Relaxed structures: amorphous C65H35 at 1.646 g/cm³

A learned potential made each cell by melting and quenching, and DFT then relaxed it at 0 K.

A cell of the glass, at a fixed density (C85H46), relaxed in r2SCAN+rVV10:
131
Lattice="10.2495 0 0 0 10.2495 0 0 0 10.2495" pbc="T T T"
H 8.231 0.013 0.146
C 10.207 4.028 0.09
H 5.26 3.606 0.201
H 6.919 4.61 0.326
C 1.301 10.025 0.44
H 3.551 3.674 0.509
H 5.034 5.678 0.45
H 5.255 9.112 0.515
C 2.646 0.088 0.615
C 7.826 4.133 0.688
C 9.534 8.769 0.841
H 6.574 2.307 1.151
C 7.461 7.47 1.236
C 0.626 9.041 1.151
C 7.516 2.81 1.341
C 4.876 9.604 1.41
H 8.196 4.8 1.464
C 3.408 9.546 1.506
C 0.237 3.933 1.576
C 8.835 7.821 1.599
H 1.296 3.683 1.708
H 5.479 7.172 1.915
H 6.843 10.036 1.853
H 0.135 4.944 2.003
C 6.486 6.794 2.084
C 1.356 8.321 2.133
C 5.816 10.167 2.188
C 8.359 2.376 2.287
H 5.67 3.351 2.337
C 2.747 8.579 2.262
C 9.682 2.985 2.47
C 9.527 7.192 2.666
C 4.981 3.922 2.932
C 6.552 5.755 2.93
C 0.617 7.407 2.927
H 3.336 7.976 2.946
H 8.482 0.407 3.108
H 4.006 3.508 3.122
H 3.534 0.837 3.209
H 7.471 5.227 3.167
H 2.425 2.278 3.27
H 8.984 6.521 3.322
C 5.651 0.655 3.408
C 8.121 1.391 3.448
C 5.296 5.135 3.417
C 10.1 2.677 3.712
H 2.21 6.312 3.673
H 9.916 9.273 3.795
C 4.367 1.038 3.868
C 6.758 1.205 4.082
C 1.3 6.756 4.075
H 5.947 8.36 4.075
C 2.213 2.725 4.23
C 4.317 5.8 4.243
H 3.422 5.202 4.389
C 9.139 1.869 4.509
C 0.95 3.128 4.503
H 0.704 5.925 4.456
C 0.2 9.75 4.606
H 6.553 6.899 4.838
C 4.415 6.994 4.864
C 5.775 7.661 4.9
C 4.179 1.745 5.039
C 1.698 7.692 5.242
C 1.273 9.166 5.173
H 4.501 9.464 5.204
C 9.629 0.577 5.301
C 3.097 2.595 5.296
H 8.659 0.061 5.416
C 6.529 1.697 5.368
C 8.633 2.813 5.6
H 9.402 6.569 5.64
C 3.217 7.411 5.732
C 0.655 3.563 5.788
H 5.941 8.208 5.82
H 1.735 9.711 5.988
C 5.206 1.627 6.089
C 7.346 2.577 6.064
C 9.568 3.595 6.243
H 3.032 6.491 6.302
C 4.325 9.492 6.269
C 9.94 6.814 6.55
C 2.893 3.242 6.591
C 0.923 7.341 6.555
C 10.113 0.745 6.702
C 3.531 8.489 6.725
C 1.58 3.729 6.843
H 0.922 0.916 6.856
C 4.931 0.343 6.956
C 5.241 2.827 6.992
H 7.946 8.573 7.09
C 6.637 3.215 7.155
H 5.95 6.83 7.242
C 4.066 3.4 7.428
H 9.423 6.633 7.483
H 8.262 0.279 7.56
C 9.625 3.969 7.631
C 9.318 0.451 7.75
H 4.194 5.996 7.75
C 1.52 7.758 7.817
C 2.722 8.385 7.919
C 0.736 4.03 8.037
C 7.519 8.226 8.019
C 6.398 7.308 8.097
H 1.831 1.957 8.243
C 7.179 3.936 8.174
C 5.161 0.215 8.283
C 8.566 4.047 8.532
C 4.127 4.159 8.705
C 4.297 5.485 8.7
H 0.897 7.641 8.702
H 4.976 9.476 8.699
H 6.478 4.314 8.895
H 3.002 8.842 8.859
C 9.8 0.109 9.06
C 1.869 1.296 9.083
C 5.341 1.344 9.181
H 6.263 1.92 9.17
C 7.917 8.53 9.285
C 1.002 4.077 9.408
C 6.026 7.103 9.396
C 0.783 0.465 9.55
C 4.257 1.86 9.787
H 2.017 4.084 9.766
C 4.812 6.311 9.836
C 2.979 1.12 9.876
C 8.886 4.095 9.898
C 8.888 9.489 9.924
C 4.291 3.344 10.022
H 4.034 7.01 10.192
C 7.061 7.772 10.2

A cell of the glass, at a fixed density (C86H46), relaxed in r2SCAN+rVV10:
132
Lattice="10.2878 0 0 0 10.2878 0 0 0 10.2878" pbc="T T T"
C 4.668 2.465 0.284
H 3.579 2.568 0.327
H 0.42 3.924 0.325
C 8.805 9.807 0.285
C 9.505 0.812 0.403
C 6.795 3.774 0.432
C 9.621 3.94 0.352
H 2.848 4.445 0.405
H 1.117 5.776 0.377
C 6.679 8.481 0.461
C 5.378 3.756 0.62
C 5.265 8.959 0.841
C 7.527 9.71 0.825
H 4.926 1.772 1.1
C 3.389 5.062 1.118
C 1.488 6.474 1.118
H 7.004 7.624 1.064
H 4.607 8.128 1.084
C 8.964 4.723 1.213
C 0.683 7.708 1.223
C 7.528 4.728 1.266
C 4.739 4.835 1.315
C 2.704 6.176 1.65
H 9.958 7.49 1.588
C 6.777 0.184 1.802
H 0.745 1.133 1.785
C 9.937 1.247 1.771
H 9.507 5.362 1.904
H 1.109 8.441 1.913
H 9.732 2.284 2.037
C 5.553 9.837 1.984
H 7.546 2.169 2.116
C 6.904 5.6 2.121
C 5.491 5.774 2.195
H 9.558 0.579 2.542
H 3.174 8.046 2.539
H 3.407 2.594 2.617
C 7.136 1.35 2.707
H 7.553 6.259 2.688
C 3.352 6.982 2.731
C 4.837 6.762 2.959
H 1.261 3.691 3.126
H 2.235 9.915 3.092
C 4.794 9.986 3.188
H 7.927 1.065 3.413
C 3.332 3.282 3.447
C 5.95 1.839 3.501
C 4.876 0.989 3.704
C 2.147 3.897 3.724
H 2.818 6.805 3.674
C 5.41 7.736 3.902
H 0.797 0.014 4.042
C 1.886 0.1 4.012
H 2.134 1.161 3.954
C 5.785 3.037 4.246
C 4.573 8.947 4.185
C 4.465 3.53 4.283
H 7.095 6.672 4.422
H 4.226 1.216 4.532
C 6.641 7.652 4.5
H 10.281 5.233 4.614
C 2.045 4.84 4.787
H 7.325 4.437 5
H 6.458 0.212 5.144
C 0.876 5.414 5.208
H 8.86 5.842 5.203
C 7.51 8.599 5.161
C 4.33 4.429 5.32
C 2.444 9.722 5.258
H 0.204 1.98 5.431
C 6.595 3.711 5.384
H 1.909 8.764 5.358
C 3.866 9.219 5.374
C 7.381 10 5.396
C 3.216 5.178 5.52
H 9.685 3.621 5.568
C 8.73 8 5.589
C 9.731 2.595 5.905
C 8.398 0.473 5.981
C 8.755 6.545 6.025
C 9.772 8.775 6.009
H 2.148 10.281 6.149
H 3.496 1.642 6.158
C 8.406 1.932 6.205
C 5.434 4.399 6.273
H 0.394 8.32 6.35
C 7.203 2.725 6.355
H 7.785 6.314 6.45
C 9.593 10.098 6.397
C 0.826 6.077 6.453
C 3.26 6.184 6.499
C 4.298 9.139 6.812
C 5.591 5.736 6.958
C 9.877 6.44 7.014
C 4.566 6.639 6.983
C 3.932 1.399 7.118
C 2.047 6.494 7.104
C 9.445 2.426 7.35
C 5.288 3.379 7.399
H 7.225 7.778 7.39
C 6.496 2.701 7.53
H 6.493 5.917 7.526
C 4.673 8.03 7.519
C 4.307 0.168 7.559
C 10.272 0.186 7.58
H 8.493 4.342 7.924
C 4.253 2.537 8.07
H 0.609 9.73 8.054
C 9.87 1.343 8.212
C 9.256 3.627 8.232
C 9.873 7.125 8.23
H 10.214 4.161 8.252
C 1.992 7.179 8.342
H 3.352 3.062 8.42
C 7.485 7.929 8.423
H 7.111 1.039 8.803
H 2.894 7.494 8.835
C 6.618 2.016 8.884
C 0.797 7.451 8.903
C 8.842 7.908 8.854
C 4.718 0.3 8.998
C 5.054 8.16 8.96
C 5.046 1.807 9.238
C 6.516 8.125 9.303
H 4.603 7.307 9.499
C 9.621 1.65 9.578
C 8.964 3.05 9.645
C 4.796 9.454 9.735
C 7.437 2.91 9.845
C 9.383 8.731 9.828
H 1.215 9.216 10.041
C 0.533 8.356 10.075

A cell of the glass, at a fixed density (C85H46), relaxed in r2SCAN+rVV10:
131
Lattice="10.2495 0 0 0 10.2495 0 0 0 10.2495" pbc="T T T"
C 5.363 7.287 0.006
C 2.409 7.055 0.148
C 4.201 1.07 0.245
H 1.777 2.154 0.215
C 9.968 1.748 0.36
H 8.87 4.217 0.417
C 3.974 2.362 0.494
H 8.366 0.445 0.742
C 4.517 8.19 0.674
H 6.091 0.296 0.804
C 3.124 8.12 0.778
C 9.753 8.194 1.005
C 8.457 8.624 1.203
C 5.096 0.363 1.253
H 4.328 2.813 1.412
C 8.968 3.765 1.405
C 9.559 2.571 1.534
H 6.457 3.343 1.772
H 0.24 8.297 1.784
C 4.688 9.222 1.768
H 1.953 2.489 2.044
C 3.2 8.948 1.992
H 5.21 1.036 2.102
H 3.32 4.938 2.055
H 7.114 9.823 2.341
C 8.003 9.216 2.443
C 6.822 4.069 2.494
C 8.181 4.392 2.492
H 9.566 0.777 2.682
C 9.568 1.856 2.876
C 5.247 8.607 3.005
C 1.725 2.699 3.078
C 3.336 4.828 3.152
H 1.258 7.184 3.324
C 2.946 8.529 3.278
H 6.275 8.526 3.297
H 0.912 8.924 3.343
H 8.647 2.057 3.429
C 5.923 4.63 3.404
C 4.578 4.047 3.538
C 8.693 5.179 3.526
H 3.345 5.85 3.537
H 9.765 5.316 3.608
C 0.509 2.137 3.73
C 2.17 4.026 3.694
C 1.589 8.16 3.715
C 8.546 9.194 3.782
C 4.251 2.778 3.948
C 4.241 8.172 3.867
H 9.468 8.636 3.904
C 2.769 2.706 4.151
C 6.404 5.649 4.244
C 4.936 1.527 4.284
H 1.448 4.508 4.348
H 4.215 0.713 4.366
C 7.801 5.791 4.416
H 7.007 1.931 4.479
C 6.215 1.19 4.601
H 1.47 8.15 4.791
H 0.482 6.45 5.024
C 4.477 7.368 5.018
C 8.03 9.666 5.018
C 0.718 1.878 5.071
C 6.635 10.176 5.229
C 2.134 2.146 5.349
C 5.693 6.509 5.28
C 8.032 6.6 5.625
H 2.895 6.135 5.745
H 5.358 5.776 6.039
C 3.41 7.072 6.014
C 6.86 7.189 5.988
C 10.002 1.436 6.123
C 0.241 6.528 6.07
H 2.66 7.851 6.119
C 5.933 9.512 6.214
H 0.64 9.687 6.186
H 4.078 0.357 6.315
H 4.875 2.328 6.354
C 8.723 9.525 6.388
C 9.223 6.639 6.492
C 2.711 2.169 6.562
H 9.847 4.228 6.711
C 10.069 10.211 6.694
C 9.066 2.233 6.767
H 1.048 6.462 6.788
C 4.011 2.696 6.879
C 6.66 8.365 6.917
C 4.67 9.913 6.908
H 6.527 2.745 7.034
C 8.981 3.633 6.981
H 3.848 6.877 7.002
H 4.047 9.019 6.983
H 8.345 1.654 7.348
H 2.055 1.934 7.385
C 7.976 8.954 7.38
C 6.622 3.635 7.644
C 7.895 4.264 7.647
H 2.038 3.678 7.784
C 4.153 3.692 7.815
H 6.048 8.058 7.774
H 2.467 9.791 7.812
C 8.974 6.549 7.968
C 0.04 0.153 8.233
C 5.484 4.199 8.207
C 4.848 0.181 8.313
C 2.882 4.169 8.252
C 8.022 5.561 8.346
H 0.411 5.331 8.533
H 5.865 0.407 8.634
C 2.468 0.2 8.679
C 8.491 8.844 8.826
C 9.34 7.561 8.912
C 1.215 0.697 8.962
C 5.659 5.34 9.045
C 2.499 5.115 9.119
C 9.261 10.123 9.083
C 3.815 0.448 9.172
C 6.936 5.999 9.187
C 1.073 5.384 9.404
H 8.089 1.527 9.663
C 4.682 6.153 9.696
C 3.294 6.074 9.776
C 6.726 7.258 9.928
H 3.46 3.006 10.049
C 8.864 0.873 10.121
C 0.939 1.605 10.068
H 0.662 4.643 10.111
C 1.078 6.71 10.063
C 10.101 7.449 10.106
C 7.559 8.527 10.105
H 6.824 9.329 10.16

A cell of the glass, at a fixed density (C86H46), relaxed in r2SCAN+rVV10:
132
Lattice="10.2878 0 0 0 10.2878 0 0 0 10.2878" pbc="T T T"
C 8.23 7.543 0.012
C 4.411 7.145 0.102
C 1.565 4.215 0.208
H 5.365 10.237 0.238
H 0.841 0.879 0.299
C 7.902 6.197 0.252
C 3.169 7.965 0.293
H 3.647 1.733 0.374
C 7.173 3.472 0.615
C 0.881 1.905 0.654
C 7.279 2.071 0.767
H 4.955 7.062 1.045
C 8.048 9.777 0.953
C 8.19 8.402 1.098
C 1.037 4.586 1.426
H 4.944 4.708 1.445
C 7.487 5.778 1.515
C 3.057 8.591 1.624
H 1.058 6.769 1.713
H 2.177 9.219 1.73
C 7.027 4.385 1.787
H 3.951 9.195 1.821
C 0.348 2.257 1.894
H 0.438 9.876 1.904
C 6.999 1.393 1.996
H 3.319 5.475 1.986
C 7.374 0.056 2.095
H 2.724 0.909 2.097
H 3.151 3.373 2.211
C 0.398 3.621 2.219
C 5.572 4.401 2.298
C 1.191 5.839 2.282
C 7.591 8.051 2.302
H 3.059 7.823 2.417
C 7.212 6.739 2.484
C 3.858 2.639 2.58
H 7.641 4.001 2.61
C 5.142 2.995 2.669
C 10.233 0.009 2.768
C 2.596 5.655 2.77
C 10.099 1.348 2.905
C 3.246 1.341 2.952
C 7.102 9.221 3.008
C 6.205 2.036 3.115
H 9.532 6.262 3.156
H 3.961 0.603 3.316
C 10.095 4.198 3.344
C 5.408 5.445 3.409
C 0.13 5.67 3.422
C 6.227 6.511 3.489
H 9.789 9.592 3.456
H 5.736 1.219 3.662
H 2.472 1.498 3.709
H 6.869 2.525 3.834
C 9.386 1.953 4.046
C 2.981 5.554 4.074
C 9.287 3.398 4.155
C 6.502 8.921 4.248
C 4.366 5.301 4.439
C 6.222 7.551 4.519
H 0.431 8.258 4.642
C 0.573 6.118 4.852
H 9.043 0.138 5.125
C 8.868 1.208 5.088
C 8.416 3.955 5.092
H 8.259 5.028 5.078
C 2.064 6.122 5.055
H 4.195 10.13 5.133
H 9.222 7.516 5.233
H 6.504 0.543 5.274
C 0.025 7.483 5.323
H 2.434 0.563 5.404
H 0.168 5.369 5.541
C 6.29 9.789 5.48
H 0.642 2.322 5.744
H 2.241 2.994 5.705
C 4.897 5.051 5.685
C 6.403 7.064 5.817
H 4.516 8.613 5.913
C 4.774 9.673 5.937
C 7.847 3.187 6.095
C 6.131 5.708 6.122
C 2.558 6.804 6.102
C 8.202 1.809 6.188
C 1.579 2.346 6.297
H 3.627 6.827 6.26
C 2.134 0.929 6.384
C 7.227 9.245 6.555
H 1.313 0.265 6.71
H 4.415 3.234 6.727
H 3.102 4.409 6.676
C 0.46 7.805 6.726
C 4.177 4.305 6.774
C 7.126 7.871 6.767
H 9.915 4.051 6.909
C 1.745 7.471 7.1
C 7.206 3.802 7.213
C 6.874 5.164 7.157
C 4.354 10.258 7.265
C 3.218 0.788 7.411
C 7.939 1.15 7.408
H 10.068 8.314 7.4
C 7.875 10.025 7.53
C 1.295 2.935 7.648
C 0.34 4.083 7.729
H 0.866 5.043 7.665
H 4.47 4.652 7.77
C 7.628 7.313 7.954
C 7.438 5.944 8.181
H 3.458 7.184 8.231
C 2.458 7.602 8.323
H 5.794 9.135 8.385
C 5.046 9.909 8.432
C 7.354 3.238 8.462
C 2.962 1.427 8.646
C 7.695 1.903 8.584
H 10.07 4.093 8.668
C 1.883 2.415 8.75
C 8.18 9.492 8.818
C 8.127 8.105 9
C 7.6 5.381 9.438
C 4.781 0.219 9.65
C 7.29 4.019 9.641
C 2.204 8.109 9.597
C 3.79 1.182 9.741
H 5.093 7.602 9.661
H 2.06 4.928 9.842
H 1.284 8.647 9.824
C 7.714 1.366 9.877
C 8.121 0.042 9.978
H 4.196 6.136 10.019
C 1.453 2.861 10.094

A cell of the glass, at a fixed density (C85H46), relaxed in r2SCAN+rVV10:
131
Lattice="10.2495 0 0 0 10.2495 0 0 0 10.2495" pbc="T T T"
C 6.764 5.269 0.047
H 1.146 7.599 0.015
H 8.604 9.308 0.043
C 2.569 5.169 0.056
C 5.246 7.313 0.078
H 7.087 10.236 0.14
C 3.182 3.925 0.242
C 8.829 2.073 0.351
C 8.003 3.204 0.454
H 8.906 6.983 0.499
H 3.014 6.008 0.58
C 7.969 9.903 0.699
H 5.033 1.805 1.249
C 0.974 10.123 1.177
C 8.708 0.88 1.335
C 4.073 3.714 1.306
C 3.241 8.987 1.263
C 6.469 4.771 1.449
C 7.172 3.448 1.547
C 5.323 7.615 1.478
H 7.64 9.244 1.507
H 4.501 5.731 1.649
H 9.424 4.375 1.726
H 3.358 1.749 1.8
C 10.088 0.356 1.933
C 4.283 2.329 1.866
C 4.885 4.755 1.898
C 2.127 9.633 1.905
C 4.356 8.511 2.017
H 1.279 3.449 2.079
H 1.401 6.108 2.074
C 7.078 5.894 2.272
C 6.368 7.109 2.385
C 7.794 1.283 2.458
C 7.076 2.429 2.554
C 9.37 4.864 2.682
H 4.955 4.671 2.984
C 8.305 5.65 3.037
C 1.215 6.079 3.145
H 7.551 0.497 3.168
C 1.17 3.564 3.162
C 10.17 0.31 3.33
C 4.759 2.379 3.286
C 4.51 9.019 3.332
C 2.211 9.831 3.311
H 0.697 7.005 3.417
H 0.662 2.677 3.546
C 0.381 4.826 3.502
C 6.047 2.475 3.607
H 2.172 3.608 3.597
C 6.618 7.873 3.578
H 2.185 6.054 3.654
H 9.331 0.672 3.913
C 3.476 9.706 3.945
C 5.713 8.841 4.046
C 1.08 10.233 4.049
H 4.002 2.402 4.065
C 8.462 6.409 4.237
C 7.643 7.459 4.448
H 6.372 2.524 4.642
C 0.009 4.821 4.99
C 3.708 0.148 5.168
H 9.693 3.899 5.186
C 5.977 9.651 5.217
H 3.031 5.553 5.411
C 9.398 6.019 5.366
H 5.317 6.538 5.369
C 1.267 0.257 5.472
H 1.973 7.324 5.523
H 0.905 4.777 5.612
H 6.742 5.376 5.645
C 5.673 5.548 5.642
C 5.002 0.336 5.7
H 2.854 3.803 5.684
C 2.585 0.631 5.848
C 7.798 8.09 5.76
C 10.09 7.277 5.893
C 7.155 9.397 5.89
C 4.839 4.57 5.953
C 3.368 4.71 6.011
C 9.247 8.324 6.048
H 5.244 3.602 6.208
H 8.736 5.691 6.2
C 1.25 7.292 6.348
C 9.363 9.683 6.44
C 8.079 0.026 6.478
C 0.339 0.193 6.542
H 7.387 7.396 6.53
C 5.221 1.26 6.792
C 7.771 1.304 6.968
C 2.793 1.429 6.98
H 3.054 4.899 7.046
H 1.474 6.406 6.951
H 1.423 8.167 6.973
C 6.52 1.808 7.208
C 4.084 1.766 7.448
H 8.605 1.853 7.386
H 3.605 8.407 7.5
H 8.413 3.785 7.615
H 5.334 8.154 7.65
C 0.623 0.898 7.728
C 1.689 1.764 7.744
H 4.245 6.779 7.753
C 4.358 7.831 8.033
C 6.522 2.95 8.139
H 1.917 3.784 8.05
C 7.594 3.769 8.328
H 2.25 9.507 8.313
C 4.187 2.536 8.673
C 1.742 2.896 8.673
H 6.394 6.5 8.66
H 9.419 0.039 9.023
C 5.38 3.073 8.987
H 9.006 7.126 9.009
C 0.073 0.645 9.112
C 0.451 3.089 9.384
C 2.197 9.491 9.393
C 4.288 8.013 9.52
C 2.96 2.752 9.574
C 0.165 4.467 9.64
C 9.925 2.003 9.694
C 7.882 4.378 9.68
C 9.206 5.097 9.699
C 6.169 6.35 9.715
H 5.448 3.714 9.848
C 1.244 5.455 9.862
C 9.422 6.567 9.867
C 0.646 6.687 9.989
C 1.115 10.128 9.983
C 3.259 8.818 10.103
H 2.82 1.83 10.154

A cell of the glass, at a fixed density (C86H46), relaxed in r2SCAN+rVV10:
132
Lattice="10.2878 0 0 0 10.2878 0 0 0 10.2878" pbc="T T T"
C 2.683 5.845 0.179
H 8.426 7.736 0.349
C 6.749 9.061 0.34
H 1.895 0.533 0.624
H 1.433 2.585 0.598
H 7.098 3.422 0.555
C 4.214 3.577 0.657
H 0.693 6.482 0.709
C 4.447 2.201 0.828
C 4.282 9.752 0.826
H 9.355 10.041 0.854
H 6.495 5.597 1.094
C 7.919 8.38 1.079
C 5.621 9.271 1.068
C 7.685 3.925 1.319
C 2.97 5.429 1.456
H 8.851 2.161 1.555
C 8.939 9.398 1.627
H 9.759 3.666 1.698
C 7.333 5.176 1.651
H 3.748 7.708 1.663
C 3.801 4.339 1.83
C 3.743 0.188 2.009
C 4.051 1.581 2.012
C 8.803 3.18 1.951
H 6.37 7.328 2.142
H 9.765 8.87 2.113
H 5.746 9.088 2.136
C 7.434 7.517 2.299
C 2.9 7.577 2.317
C 2.351 6.303 2.418
H 8.45 10.031 2.377
C 7.948 6.112 2.592
H 0.719 5.061 2.978
C 2.925 9.945 3.002
C 3.891 3.76 3.141
C 1.173 6.039 3.067
C 2.396 8.602 3.054
C 3.811 2.355 3.186
H 7.504 8.147 3.184
C 8.701 3.112 3.488
H 5.149 7.252 3.618
H 6.537 3.233 3.686
C 8.717 5.802 3.704
H 9.488 2.422 3.805
C 0.551 7.072 3.772
C 1.294 8.284 3.911
C 7.375 2.591 3.96
C 2.667 0.44 4.171
C 9.011 4.445 4.205
C 3.294 1.673 4.342
C 9.519 6.951 4.311
C 3.842 4.428 4.546
H 3.674 7.271 4.542
H 5.112 9.544 4.477
C 4.722 6.974 4.59
C 7.046 1.488 4.666
H 2.827 4.839 4.659
H 5.976 1.392 4.844
C 4.816 5.526 4.895
C 0.904 9.22 4.859
C 7.786 0.316 5.135
C 9.045 8.029 5.054
C 9.823 9.238 5.221
C 1.887 10.198 5.229
C 9.178 0.199 5.311
H 9.808 1.081 5.325
C 9.626 4.227 5.39
C 5.577 9.25 5.428
C 7.061 9.424 5.371
C 7.691 8.159 5.528
H 9.866 3.189 5.621
C 3.419 2.167 5.66
C 4.136 3.4 5.662
C 5.392 7.759 5.719
C 5.637 5.102 5.892
C 6.774 7.187 5.93
H 1.758 4.695 6.041
H 5.101 9.875 6.194
H 2.799 7.127 6.27
C 5.259 3.783 6.354
C 10.053 5.148 6.443
C 6.789 5.829 6.388
C 2.173 0.26 6.564
H 4.804 7.604 6.626
C 1.074 5.257 6.665
C 2.974 1.396 6.754
H 8.896 6.838 6.982
C 7.706 5.143 7.21
C 6.136 3.141 7.277
H 3.552 5.122 7.26
H 0.831 9.057 7.305
C 9.062 5.829 7.377
C 2.709 7.126 7.353
C 7.382 3.802 7.62
H 5.301 1.144 7.721
C 1.655 6.041 7.747
C 1.729 9.556 7.686
H 3.214 1.725 7.761
C 6.113 1.848 7.824
C 3.134 5.805 7.986
C 2.773 8.465 7.991
C 8.164 2.8 8.283
C 7.371 1.563 8.386
H 7.212 8.554 8.592
C 9.708 6.081 8.733
C 7.85 0.302 8.821
C 9.408 3.014 8.84
H 4.423 3.5 8.828
H 9.4 9.18 8.823
H 5.89 9.702 8.772
C 9.209 10.256 8.814
H 9.695 4.053 8.931
C 0.748 6.264 8.884
C 0.085 0.742 8.967
C 3.69 8.681 8.962
C 1.36 10.285 8.956
H 4.482 7.956 9.119
C 6.881 9.447 9.147
C 0.122 2.132 9.224
H 2.258 2.47 9.355
C 3.665 5.532 9.393
H 4.563 6.179 9.535
H 9.046 6.156 9.594
H 1.25 3.876 9.713
C 4.144 4.126 9.666
C 1.326 2.793 9.814
C 2.191 0.012 10.011
C 3.475 9.637 10.01
C 1.408 6.631 10.184
H 1.612 7.713 10.169
H 4.724 1.61 10.252
